Relaxed structures from a DFT study of Et2O adsorbed on hydroxylated α-Al2O3(0001), with 15.3 bridging OH per nm²

They can include metastable forms and reference structures, such as a clean host or a free molecule. Learned potentials proposed many of the starting structures, and made any amorphous part.

The free adsorbate (C4H10O), relaxed in r2SCAN+rVV10:
15
C4H10O
C 2.24 0.012 -0.901
C 1.205 0.348 0.144
O -0.045 -0.16 -0.279
C -1.077 0.106 0.651
C -2.368 -0.462 0.113
H 1.973 0.457 -1.86
H 3.218 0.391 -0.603
H 2.312 -1.068 -1.033
H 1.475 -0.091 1.117
H 1.134 1.437 0.288
H -0.826 -0.347 1.623
H -1.164 1.191 0.811
H -3.185 -0.274 0.81
H -2.279 -1.538 -0.035
H -2.615 -0.003 -0.845

A slab (Al49C4H31O85), relaxed in r2SCAN+rVV10 with the first 35 atoms held:
169
Lattice="12.5758 0 0 -6.2879 10.891 0 0 0 28" pbc="T T F"
Al 0.001 0 5
Al 8.085 1.556 5
Al 3.594 3.112 5
Al -0.897 4.668 5
Al 7.187 6.224 5
Al 2.696 7.78 5
Al -1.796 9.335 5
O 11.002 0.59 5.137
O 1.299 1.069 5.137
O 3.871 1.453 5.137
O 6.511 2.146 5.137
O 9.383 2.625 5.137
O -0.621 3.009 5.137
O 2.019 3.702 5.137
O 4.892 4.181 5.137
O 7.464 4.565 5.137
O -2.472 5.258 5.137
O 0.401 5.737 5.137
O 2.972 6.121 5.137
O 5.612 6.814 5.137
O -4.091 7.293 5.137
O -1.519 7.677 5.137
O 1.121 8.369 5.137
O 3.994 8.848 5.137
O 6.565 9.233 5.137
O -3.37 9.925 5.137
O -0.498 10.404 5.137
O 2.074 10.789 5.137
Al 5.391 1.038 6.002
Al 0.899 2.594 6.002
Al 8.984 4.149 6.002
Al 4.492 5.705 6.002
Al 0.001 7.261 6.002
Al -4.49 8.817 6.002
Al 3.594 10.373 6.002
Al 2.696 0.519 6.281
Al 10.781 2.075 6.28
Al 6.288 3.632 6.282
Al 1.798 5.187 6.282
Al -2.694 6.742 6.28
Al 5.391 8.297 6.281
Al 0.897 9.855 6.28
O 4.273 0.069 7.281
O 6.787 0.562 7.279
O 9.597 0.932 7.279
O -0.214 1.618 7.278
O 2.299 2.116 7.281
O 5.103 2.49 7.282
O 7.87 3.178 7.28
O 10.386 3.668 7.276
O 0.616 4.043 7.28
O 3.374 4.738 7.284
O 5.891 5.228 7.277
O 8.704 5.599 7.278
O -1.112 6.287 7.279
O 1.399 6.785 7.28
O 4.207 7.158 7.279
O 6.974 7.841 7.281
O -3.089 8.336 7.277
O -0.285 8.713 7.279
O 2.477 9.403 7.283
O 4.992 9.892 7.275
O -4.773 10.265 7.278
Al 8.083 1.558 8.15
Al -6.285 10.886 8.145
Al 3.593 3.118 8.163
Al -0.895 4.665 8.151
Al 7.19 6.217 8.154
Al 2.696 7.782 8.152
Al -1.797 9.338 8.15
Al 5.383 1.049 8.612
Al 0.907 2.588 8.608
Al 8.986 4.148 8.61
Al 4.489 5.712 8.614
Al 0.001 7.261 8.609
Al -4.488 8.806 8.611
Al 3.587 10.375 8.608
O 8.354 0.136 9.465
O 11.187 0.463 9.464
O 1.113 0.955 9.464
O 3.865 1.675 9.479
O 6.692 2.048 9.472
O 9.21 2.517 9.46
O -0.613 3.208 9.466
O 2.203 3.588 9.476
O 4.703 4.081 9.461
O 7.47 4.795 9.457
O -2.275 5.123 9.467
O 0.214 5.629 9.466
O 2.965 6.364 9.466
O 5.802 6.705 9.465
O 8.313 7.181 9.471
O -1.514 7.883 9.467
O 1.296 8.273 9.473
O 3.809 8.748 9.462
O 6.566 9.442 9.46
O -3.186 9.796 9.467
O -0.694 10.305 9.461
Al 2.696 0.506 10.386
Al 10.789 2.047 10.384
Al 6.291 3.664 10.398
Al 1.804 5.208 10.379
Al -2.673 6.711 10.389
Al 5.391 8.281 10.388
Al 0.886 9.89 10.38
Al 8.079 1.606 10.717
Al 3.603 3.134 10.744
Al -0.893 4.628 10.725
Al 7.186 6.25 10.732
Al 2.679 7.838 10.723
Al -1.809 9.31 10.721
Al 6.272 10.863 10.71
H 4.896 0.436 11.616
O 6.872 0.536 11.598
O 9.601 1.086 11.567
O -0.421 1.486 11.631
H 0.414 1.971 11.612
O 2.413 2.041 11.623
O 5.134 2.797 11.638
O 7.684 3.124 11.608
O -2.016 3.51 11.613
H 8.419 3.759 11.641
O 0.656 4.34 11.628
O 3.172 4.689 11.592
O 6.03 5.152 11.576
H 3.939 5.284 11.638
O 8.725 5.748 11.565
O -1.318 6.145 11.634
O 1.482 6.757 11.604
O 4.2 7.33 11.569
O 6.777 7.772 11.629
O -2.911 8.184 11.624
H 7.516 8.404 11.64
O -0.262 9.027 11.632
O 2.268 9.374 11.601
O 5.14 9.758 11.606
H 3.016 9.994 11.635
O -4.761 10.449 11.578
O -2.231 10.851 11.601
H -0.47 6.604 11.677
H 5.554 1.98 11.919
H 1.1 3.532 11.902
H 0.166 8.201 11.877
H 7.145 0.141 12.432
H 6.246 4.79 12.437
H 1.767 6.365 12.435
H -2.502 7.908 12.448
H 5.531 9.482 12.439
H 9.749 1.361 12.472
H 2.697 1.735 12.496
H -1.63 3.267 12.457
H 8.889 5.988 12.476
H 4.368 7.568 12.48
H -4.621 10.755 12.485
H -2.427 10.181 13.781
H 0.232 2.124 13.887
H -4.476 8.762 13.962
O 2.333 0.527 14.177
H 1.651 3.081 14.354
C -3.131 10.324 14.601
C 0.907 2.365 14.71
C -3.92 9.054 14.856
H -3.231 8.243 15.105
C 1.567 1.111 15.229
H 0.329 2.839 15.506
H -2.577 10.631 15.497
H 0.814 0.399 15.587
H -4.617 9.155 15.689
H 2.24 1.337 16.067

A slab (Al49C4H31O85), relaxed in r2SCAN+rVV10 with the first 35 atoms held:
169
Lattice="12.5758 0 0 -6.2879 10.891 0 0 0 28" pbc="T T F"
Al 0.001 0 5
Al 8.085 1.556 5
Al 3.594 3.112 5
Al -0.897 4.668 5
Al 7.187 6.224 5
Al 2.696 7.78 5
Al -1.796 9.335 5
O 11.002 0.59 5.137
O 1.299 1.069 5.137
O 3.871 1.453 5.137
O 6.511 2.146 5.137
O 9.383 2.625 5.137
O -0.621 3.009 5.137
O 2.019 3.702 5.137
O 4.892 4.181 5.137
O 7.464 4.565 5.137
O -2.472 5.258 5.137
O 0.401 5.737 5.137
O 2.972 6.121 5.137
O 5.612 6.814 5.137
O -4.091 7.293 5.137
O -1.519 7.677 5.137
O 1.121 8.369 5.137
O 3.994 8.848 5.137
O 6.565 9.233 5.137
O -3.37 9.925 5.137
O -0.498 10.404 5.137
O 2.074 10.789 5.137
Al 5.391 1.038 6.002
Al 0.899 2.594 6.002
Al 8.984 4.149 6.002
Al 4.492 5.705 6.002
Al 0.001 7.261 6.002
Al -4.49 8.817 6.002
Al 3.594 10.373 6.002
Al 2.696 0.519 6.28
Al 10.78 2.075 6.281
Al 6.289 3.631 6.28
Al 1.797 5.187 6.281
Al -2.694 6.742 6.28
Al 5.39 8.298 6.281
Al 0.899 9.854 6.281
O 4.276 0.065 7.28
O 6.789 0.559 7.278
O 9.598 0.933 7.279
O -0.216 1.621 7.281
O 2.298 2.115 7.277
O 5.107 2.489 7.278
O 7.869 3.177 7.281
O 10.382 3.671 7.278
O 0.615 4.044 7.278
O 3.377 4.733 7.28
O 5.891 5.227 7.277
O 8.699 5.601 7.279
O -1.115 6.289 7.28
O 1.399 6.783 7.279
O 4.208 7.156 7.28
O 6.97 7.845 7.281
O -3.092 8.339 7.278
O -0.283 8.712 7.279
O 2.479 9.4 7.282
O 4.992 9.894 7.279
O -4.775 10.268 7.279
Al 3.595 3.111 8.149
Al -1.794 9.334 8.15
Al 8.087 1.554 8.151
Al -0.897 4.667 8.151
Al 7.187 6.222 8.15
Al 2.696 7.777 8.156
Al -6.287 10.89 8.152
Al 5.388 1.038 8.611
Al 0.897 2.594 8.611
Al 8.981 4.15 8.611
Al 4.487 5.707 8.613
Al -0.001 7.261 8.611
Al -4.494 8.818 8.611
Al 3.591 10.372 8.613
O 8.361 0.121 9.464
O 11.186 0.478 9.47
O 1.112 0.964 9.466
O 3.869 1.676 9.461
O 6.695 2.033 9.468
O 9.197 2.521 9.467
O -0.621 3.231 9.465
O 2.202 3.588 9.468
O 4.708 4.074 9.462
O 7.463 4.789 9.464
O -2.289 5.142 9.468
O 0.213 5.631 9.462
O 2.968 6.344 9.465
O 5.796 6.701 9.468
O 8.299 7.188 9.466
O -1.52 7.901 9.463
O 1.303 8.257 9.472
O 3.806 8.743 9.469
O 6.563 9.456 9.465
O -3.187 9.813 9.468
O -0.684 10.301 9.466
Al 2.696 0.518 10.384
Al 10.78 2.074 10.385
Al 6.29 3.629 10.386
Al 1.794 5.183 10.395
Al -2.694 6.739 10.382
Al 5.39 8.297 10.389
Al 0.901 9.852 10.387
Al 12.555 0.021 10.724
Al 8.063 1.576 10.722
Al 3.573 3.132 10.715
Al -0.913 4.684 10.722
Al 7.164 6.244 10.721
Al 2.671 7.794 10.731
Al -1.82 9.356 10.72
O 6.942 0.443 11.615
H 4.82 0.603 11.647
O 9.606 1.102 11.569
O -0.417 1.546 11.63
O 2.448 1.999 11.606
H 0.335 2.163 11.643
O 5.113 2.653 11.566
O 7.662 3.097 11.629
O -2.038 3.554 11.618
O 0.62 4.229 11.585
O 3.179 4.655 11.614
O 6.041 5.11 11.61
H 3.925 5.277 11.639
O 8.706 5.767 11.571
O -1.321 6.213 11.615
O 1.544 6.667 11.611
H -0.565 6.825 11.618
O 4.218 7.321 11.566
O 6.765 7.765 11.63
O -2.94 8.222 11.613
H 7.518 8.38 11.649
O -0.281 8.887 11.578
O 2.272 9.321 11.63
O 5.142 9.78 11.611
O -4.767 10.434 11.567
O -2.219 10.878 11.628
H 8.414 3.713 11.653
H 3.028 9.932 11.65
H 7.355 0.154 12.432
H 2.849 1.709 12.429
H -1.614 3.246 12.423
H 6.437 4.823 12.435
H -2.523 7.931 12.428
H 5.534 9.49 12.438
H 9.768 1.371 12.473
H 5.286 2.905 12.472
H 0.779 4.554 12.481
H 8.862 6.051 12.471
H 1.868 6.376 12.468
H 4.383 7.554 12.479
H -0.138 9.205 12.469
H -4.595 10.691 12.472
H 3.029 3.621 13.727
H -0.047 7.253 13.712
H 0.619 2.931 14.03
H -1.092 4.989 13.978
O 0.935 4.946 14.426
C 2.64 3.314 14.7
C 1.153 3.573 14.747
C -0.388 5.392 14.719
C -0.394 6.901 14.684
H -1.407 7.276 14.845
H 2.845 2.252 14.858
H 3.152 3.883 15.478
H 0.255 7.307 15.461
H 0.746 3.371 15.748
H -0.679 5.021 15.711

A slab (Al49C4H31O85), relaxed in r2SCAN+rVV10 with the first 35 atoms held:
169
Lattice="12.5758 0 0 -6.2879 10.891 0 0 0 28" pbc="T T F"
Al 0.001 0 5
Al 8.085 1.556 5
Al 3.594 3.112 5
Al -0.897 4.668 5
Al 7.187 6.224 5
Al 2.696 7.78 5
Al -1.796 9.335 5
O 11.002 0.59 5.137
O 1.299 1.069 5.137
O 3.871 1.453 5.137
O 6.511 2.146 5.137
O 9.383 2.625 5.137
O -0.621 3.009 5.137
O 2.019 3.702 5.137
O 4.892 4.181 5.137
O 7.464 4.565 5.137
O -2.472 5.258 5.137
O 0.401 5.737 5.137
O 2.972 6.121 5.137
O 5.612 6.814 5.137
O -4.091 7.293 5.137
O -1.519 7.677 5.137
O 1.121 8.369 5.137
O 3.994 8.848 5.137
O 6.565 9.233 5.137
O -3.37 9.925 5.137
O -0.498 10.404 5.137
O 2.074 10.789 5.137
Al 5.391 1.038 6.002
Al 0.899 2.594 6.002
Al 8.984 4.149 6.002
Al 4.492 5.705 6.002
Al 0.001 7.261 6.002
Al -4.49 8.817 6.002
Al 3.594 10.373 6.002
Al 2.696 0.519 6.28
Al 10.78 2.075 6.281
Al 6.289 3.631 6.28
Al 1.797 5.187 6.281
Al -2.694 6.743 6.28
Al 5.39 8.298 6.281
Al 0.899 9.854 6.28
O 4.276 0.066 7.28
O 6.789 0.559 7.278
O 9.598 0.933 7.279
O -0.216 1.621 7.281
O 2.298 2.115 7.278
O 5.107 2.488 7.278
O 7.869 3.177 7.281
O 10.382 3.671 7.278
O 0.615 4.044 7.278
O 3.377 4.733 7.28
O 5.891 5.227 7.277
O 8.699 5.601 7.278
O -1.115 6.289 7.279
O 1.399 6.783 7.278
O 4.208 7.157 7.28
O 6.97 7.845 7.281
O -3.093 8.339 7.278
O -0.283 8.713 7.278
O 2.48 9.401 7.281
O 4.992 9.894 7.279
O -4.775 10.268 7.28
Al 3.594 3.111 8.149
Al 7.187 6.222 8.15
Al -1.794 9.334 8.15
Al 0.001 -0.001 8.152
Al 8.087 1.554 8.151
Al -0.896 4.668 8.151
Al 2.695 7.778 8.156
Al 5.389 1.038 8.61
Al 0.896 2.596 8.611
Al 8.981 4.15 8.61
Al 4.486 5.707 8.613
Al -0.001 7.261 8.611
Al -4.494 8.819 8.611
Al 3.591 10.371 8.613
O 8.361 0.12 9.465
O 11.186 0.478 9.47
O 1.112 0.966 9.467
O 3.871 1.677 9.462
O 6.696 2.033 9.468
O 9.197 2.521 9.467
O -0.623 3.23 9.464
O 2.202 3.588 9.47
O 4.71 4.075 9.461
O 7.464 4.789 9.463
O -2.29 5.143 9.467
O 0.211 5.629 9.459
O 2.967 6.344 9.464
O 5.796 6.701 9.469
O 8.298 7.189 9.465
O -1.521 7.902 9.462
O 1.304 8.259 9.467
O 3.806 8.744 9.47
O 6.564 9.457 9.466
O -3.187 9.815 9.469
O -0.684 10.301 9.467
Al 2.696 0.52 10.384
Al 10.779 2.074 10.386
Al 6.292 3.63 10.382
Al 1.792 5.184 10.399
Al -2.693 6.74 10.381
Al 5.389 8.298 10.39
Al 0.901 9.85 10.386
Al 12.555 0.022 10.723
Al 8.063 1.575 10.722
Al 3.576 3.135 10.716
Al -0.914 4.684 10.721
Al 7.165 6.245 10.721
Al 2.67 7.79 10.733
Al -1.82 9.357 10.72
O 6.94 0.442 11.613
H 4.827 0.599 11.646
O 9.605 1.101 11.571
O -0.418 1.548 11.63
O 2.458 2.002 11.616
H 0.328 2.172 11.636
O 5.117 2.654 11.565
O 7.664 3.097 11.629
O -2.042 3.556 11.616
O 0.616 4.225 11.586
O 3.182 4.657 11.61
O 6.046 5.109 11.613
H 3.92 5.289 11.633
O 8.708 5.769 11.569
O -1.316 6.217 11.615
O 1.535 6.668 11.594
H -0.554 6.824 11.601
O 4.218 7.32 11.565
O 6.766 7.766 11.63
O -2.944 8.224 11.609
H 7.519 8.38 11.649
O -0.28 8.882 11.569
O 2.271 9.318 11.634
O 5.143 9.781 11.614
O -4.767 10.44 11.572
O -2.217 10.879 11.63
H 8.419 3.709 11.65
H 3.027 9.929 11.654
H 7.347 0.149 12.432
H 2.88 1.691 12.422
H -1.621 3.266 12.429
H 6.456 4.818 12.43
H -2.543 7.941 12.434
H 5.54 9.489 12.437
H 9.766 1.377 12.473
H 5.297 2.915 12.467
H 0.762 4.556 12.482
H 8.866 6.045 12.471
H 1.784 6.389 12.482
H 4.379 7.549 12.48
H -0.116 9.142 12.474
H -4.607 10.713 12.474
H 2.989 4.062 13.831
H -0.63 6.85 13.793
H 0.98 2.576 13.903
O 1.415 5.236 14.2
H 0.711 7.756 14.517
C 2.253 4.159 14.631
C -0.072 7.022 14.715
C 1.501 2.855 14.821
H 2.213 2.061 15.061
C 0.529 5.725 15.203
H -0.259 4.988 15.404
H -0.75 7.427 15.47
H 0.782 2.904 15.64
H 2.762 4.46 15.557
H 1.095 5.873 16.133

A slab (Al49C4H31O85), relaxed in r2SCAN+rVV10 with the first 35 atoms held:
169
Lattice="12.5758 0 0 -6.2879 10.891 0 0 0 28" pbc="T T F"
Al 0.001 0 5
Al 8.085 1.556 5
Al 3.594 3.112 5
Al -0.897 4.668 5
Al 7.187 6.224 5
Al 2.696 7.78 5
Al -1.796 9.335 5
O 11.002 0.59 5.137
O 1.299 1.069 5.137
O 3.871 1.453 5.137
O 6.511 2.146 5.137
O 9.383 2.625 5.137
O -0.621 3.009 5.137
O 2.019 3.702 5.137
O 4.892 4.181 5.137
O 7.464 4.565 5.137
O -2.472 5.258 5.137
O 0.401 5.737 5.137
O 2.972 6.121 5.137
O 5.612 6.814 5.137
O -4.091 7.293 5.137
O -1.519 7.677 5.137
O 1.121 8.369 5.137
O 3.994 8.848 5.137
O 6.565 9.233 5.137
O -3.37 9.925 5.137
O -0.498 10.404 5.137
O 2.074 10.789 5.137
Al 5.391 1.038 6.002
Al 0.899 2.594 6.002
Al 8.984 4.149 6.002
Al 4.492 5.705 6.002
Al 0.001 7.261 6.002
Al -4.49 8.817 6.002
Al 3.594 10.373 6.002
Al 2.696 0.519 6.28
Al 10.78 2.075 6.281
Al 6.289 3.631 6.281
Al 1.797 5.187 6.281
Al -2.694 6.742 6.28
Al 5.39 8.298 6.281
Al 0.899 9.854 6.281
O 4.276 0.066 7.281
O 6.789 0.559 7.279
O 9.598 0.933 7.28
O -0.216 1.621 7.281
O 2.297 2.115 7.277
O 5.107 2.488 7.279
O 7.868 3.177 7.281
O 10.382 3.671 7.278
O 0.614 4.044 7.278
O 3.377 4.733 7.28
O 5.89 5.227 7.278
O 8.699 5.601 7.279
O -1.116 6.289 7.279
O 1.399 6.783 7.278
O 4.208 7.157 7.28
O 6.97 7.845 7.281
O -3.092 8.339 7.279
O -0.283 8.713 7.278
O 2.479 9.4 7.281
O 4.992 9.894 7.279
O -4.775 10.268 7.279
Al 3.594 3.11 8.149
Al -1.794 9.334 8.149
Al 0.001 -0.001 8.152
Al 8.087 1.554 8.151
Al -0.897 4.667 8.151
Al 7.187 6.222 8.15
Al 2.696 7.778 8.154
Al 5.388 1.039 8.611
Al 0.895 2.595 8.612
Al 8.981 4.149 8.611
Al 4.487 5.706 8.612
Al -0.001 7.26 8.61
Al -4.495 8.819 8.611
Al 3.591 10.372 8.613
O 8.361 0.12 9.466
O 11.185 0.478 9.47
O 1.112 0.965 9.466
O 3.869 1.677 9.462
O 6.695 2.033 9.469
O 9.196 2.52 9.467
O -0.624 3.23 9.464
O 2.201 3.588 9.468
O 4.708 4.075 9.462
O 7.463 4.788 9.464
O -2.29 5.144 9.468
O 0.21 5.628 9.458
O 2.968 6.344 9.462
O 5.796 6.701 9.469
O 8.298 7.189 9.465
O -1.519 7.902 9.464
O 1.303 8.26 9.468
O 3.806 8.743 9.47
O 6.564 9.456 9.465
O -3.187 9.814 9.468
O -0.684 10.301 9.467
Al 2.695 0.52 10.385
Al 10.781 2.074 10.388
Al 6.29 3.63 10.384
Al 1.79 5.182 10.397
Al -2.694 6.74 10.381
Al 5.39 8.297 10.388
Al 0.9 9.85 10.386
Al 12.554 0.023 10.724
Al 8.063 1.575 10.722
Al 3.573 3.134 10.716
Al -0.916 4.684 10.723
Al 7.164 6.244 10.721
Al 2.672 7.788 10.728
Al -1.821 9.357 10.718
O 6.944 0.44 11.618
H 4.819 0.605 11.648
O 9.604 1.1 11.571
O -0.422 1.544 11.631
O 2.45 2.001 11.609
O 5.114 2.653 11.567
O 7.663 3.097 11.63
O -2.044 3.557 11.615
O 0.616 4.224 11.585
O 3.178 4.657 11.614
O 6.044 5.109 11.613
H 3.919 5.286 11.637
O 8.707 5.769 11.569
O -1.317 6.218 11.617
O 1.531 6.668 11.581
H -0.556 6.826 11.604
O 4.218 7.318 11.566
O 6.765 7.765 11.63
O -2.946 8.224 11.608
H 7.518 8.38 11.649
O -0.284 8.888 11.582
O 2.274 9.315 11.633
O 5.142 9.779 11.612
O -4.769 10.437 11.57
O -2.219 10.878 11.63
H 0.325 2.167 11.657
H 8.418 3.709 11.65
H 3.031 9.926 11.651
H 7.364 0.151 12.432
H 2.847 1.712 12.434
H -1.63 3.274 12.434
H 6.454 4.815 12.431
H -2.539 7.936 12.428
H 5.542 9.488 12.435
H 9.771 1.374 12.472
H 5.286 2.914 12.471
H 0.752 4.528 12.491
H 8.867 6.041 12.471
H 1.758 6.364 12.467
H 4.382 7.559 12.477
H -0.151 9.219 12.471
H -4.603 10.705 12.473
H 2.95 3.796 13.755
H 1.48 8.215 13.83
H -0.519 6.689 13.856
O 1.085 5.541 14.199
C 0.251 6.62 14.626
H 1.705 3.017 14.748
C 2.527 3.736 14.76
C 0.991 7.937 14.767
H 0.279 8.725 15.029
C 2.03 5.101 15.173
H 2.863 5.813 15.236
H 3.29 3.386 15.458
H -0.229 6.338 15.574
H 1.74 7.903 15.561
H 1.539 5.071 16.156

A slab (Al49C4H31O85), relaxed in r2SCAN+rVV10 with the first 35 atoms held:
169
Lattice="12.5758 0 0 -6.2879 10.891 0 0 0 28" pbc="T T F"
Al 0.001 0 5
Al 8.085 1.556 5
Al 3.594 3.112 5
Al -0.897 4.668 5
Al 7.187 6.224 5
Al 2.696 7.78 5
Al -1.796 9.335 5
O 11.002 0.59 5.137
O 1.299 1.069 5.137
O 3.871 1.453 5.137
O 6.511 2.146 5.137
O 9.383 2.625 5.137
O -0.621 3.009 5.137
O 2.019 3.702 5.137
O 4.892 4.181 5.137
O 7.464 4.565 5.137
O -2.472 5.258 5.137
O 0.401 5.737 5.137
O 2.972 6.121 5.137
O 5.612 6.814 5.137
O -4.091 7.293 5.137
O -1.519 7.677 5.137
O 1.121 8.369 5.137
O 3.994 8.848 5.137
O 6.565 9.233 5.137
O -3.37 9.925 5.137
O -0.498 10.404 5.137
O 2.074 10.789 5.137
Al 5.391 1.038 6.002
Al 0.899 2.594 6.002
Al 8.984 4.149 6.002
Al 4.492 5.705 6.002
Al 0.001 7.261 6.002
Al -4.49 8.817 6.002
Al 3.594 10.373 6.002
Al 2.696 0.519 6.281
Al 10.78 2.075 6.281
Al 6.289 3.631 6.281
Al 1.797 5.187 6.281
Al -2.694 6.743 6.281
Al 5.39 8.298 6.281
Al 0.899 9.854 6.28
O 4.275 0.065 7.281
O 6.789 0.559 7.279
O 9.598 0.933 7.279
O -0.216 1.621 7.281
O 2.298 2.115 7.278
O 5.106 2.489 7.28
O 7.868 3.177 7.281
O 10.381 3.671 7.277
O 0.615 4.044 7.278
O 3.377 4.733 7.281
O 5.89 5.226 7.278
O 8.699 5.601 7.279
O -1.115 6.289 7.279
O 1.399 6.783 7.277
O 4.207 7.156 7.28
O 6.97 7.845 7.281
O -3.092 8.338 7.279
O -0.284 8.712 7.278
O 2.479 9.402 7.279
O 4.993 9.894 7.278
O -4.774 10.268 7.28
Al -0.896 4.667 8.148
Al 0.002 -0.001 8.151
Al 8.086 1.554 8.151
Al 3.594 3.111 8.151
Al 7.187 6.222 8.151
Al 2.694 7.78 8.152
Al -1.794 9.333 8.151
Al 5.387 1.038 8.611
Al 0.896 2.595 8.612
Al 8.98 4.15 8.611
Al 4.486 5.706 8.612
Al -0.001 7.261 8.612
Al -4.493 8.817 8.611
Al 3.591 10.373 8.611
O 8.361 0.121 9.464
O 11.185 0.477 9.469
O 1.112 0.965 9.468
O 3.869 1.676 9.465
O 6.694 2.034 9.469
O 9.196 2.52 9.467
O -0.626 3.23 9.46
O 2.204 3.589 9.468
O 4.706 4.077 9.467
O 7.462 4.788 9.465
O -2.291 5.145 9.468
O 0.211 5.628 9.46
O 2.966 6.343 9.466
O 5.798 6.7 9.466
O 8.299 7.189 9.467
O -1.521 7.9 9.464
O 1.306 8.262 9.461
O 3.806 8.743 9.464
O 6.564 9.456 9.464
O -3.187 9.813 9.47
O -0.685 10.3 9.466
Al 2.696 0.518 10.385
Al 10.78 2.072 10.386
Al 6.289 3.63 10.386
Al 1.796 5.187 10.399
Al -2.693 6.741 10.386
Al 5.389 8.296 10.381
Al 0.9 9.851 10.385
Al 12.553 0.019 10.723
Al 8.062 1.575 10.722
Al 3.572 3.133 10.721
Al -0.921 4.685 10.715
Al 7.165 6.244 10.722
Al 2.67 7.791 10.725
Al -1.818 9.356 10.723
O 6.939 0.442 11.609
H 4.824 0.599 11.648
O 9.604 1.099 11.569
O -0.423 1.54 11.631
O 2.452 1.998 11.619
H 0.33 2.156 11.648
O 5.114 2.655 11.569
O 7.664 3.097 11.63
O -2.042 3.555 11.612
H 8.418 3.71 11.649
O 0.621 4.2 11.552
O 3.168 4.648 11.631
O 6.046 5.11 11.619
H 3.905 5.281 11.648
O 8.707 5.768 11.57
O -1.315 6.208 11.626
O 1.527 6.673 11.586
H -0.557 6.82 11.627
O 4.222 7.315 11.551
O 6.763 7.765 11.63
O -2.939 8.22 11.614
O -0.276 8.881 11.567
O 2.276 9.318 11.629
O 5.138 9.776 11.61
H 3.03 9.932 11.643
O -4.769 10.434 11.569
O -2.219 10.878 11.629
H 7.515 8.381 11.651
H 7.333 0.155 12.437
H 2.872 1.695 12.427
H -1.636 3.269 12.434
H 6.466 4.812 12.429
H -2.532 7.933 12.434
H 5.53 9.485 12.436
H 9.77 1.364 12.473
H 5.279 2.927 12.471
H 0.802 4.451 12.456
H 8.869 6.041 12.473
H 1.707 6.503 12.52
H 4.404 7.557 12.457
H -0.105 9.122 12.477
H -4.604 10.7 12.473
H 3.057 8.399 13.818
H -0.446 5.198 13.879
H 3.807 5.942 13.94
H 1.958 4.224 14.017
O 1.852 6.217 14.557
C 3.246 6.452 14.736
C 3.476 7.946 14.72
H -0.324 3.715 14.849
C -0.016 4.761 14.785
C 1.494 4.86 14.787
H 4.546 8.163 14.765
H -0.432 5.298 15.639
H 2.999 8.416 15.582
H 3.563 6.021 15.696
H 1.898 4.538 15.757
